Relaxed surfaces of Y4BS3 (Pm-3m)

Miller indices refer to the conventional cell with roughly a = 5.5 Å. A slab's termination, or an adsorbate's site, needn't be the most stable one. Unless it was free, the lattice is the bulk crystal's, which may come from another functional.

A (100) slab (3 B, 9 S and 12 Y atoms), relaxed in r2SCAN with the first 8 atoms held:
24
Lattice="5.4877 0 0 0 5.4877 0 0 0 29.0193" pbc="T T F"
Y 0 0 13.138
S 2.744 0 13.138
S 0 2.744 13.138
Y 2.744 2.744 13.138
S 0 0 15.882
Y 2.744 0 15.882
Y 0 2.744 15.882
B 2.744 2.744 15.882
S 2.744 0 7.465
S 0 2.744 7.465
Y 0 0 7.795
Y 2.744 2.744 7.928
S 0 0 10.442
Y 2.744 0 10.374
Y 0 2.744 10.374
B 2.744 2.744 10.381
S 2.744 0 18.611
S 0 2.744 18.611
Y 2.744 2.744 18.608
Y 0 0 18.672
B 2.744 2.744 21.178
Y 2.744 0 21.293
Y 0 2.744 21.293
S 0 0 21.525
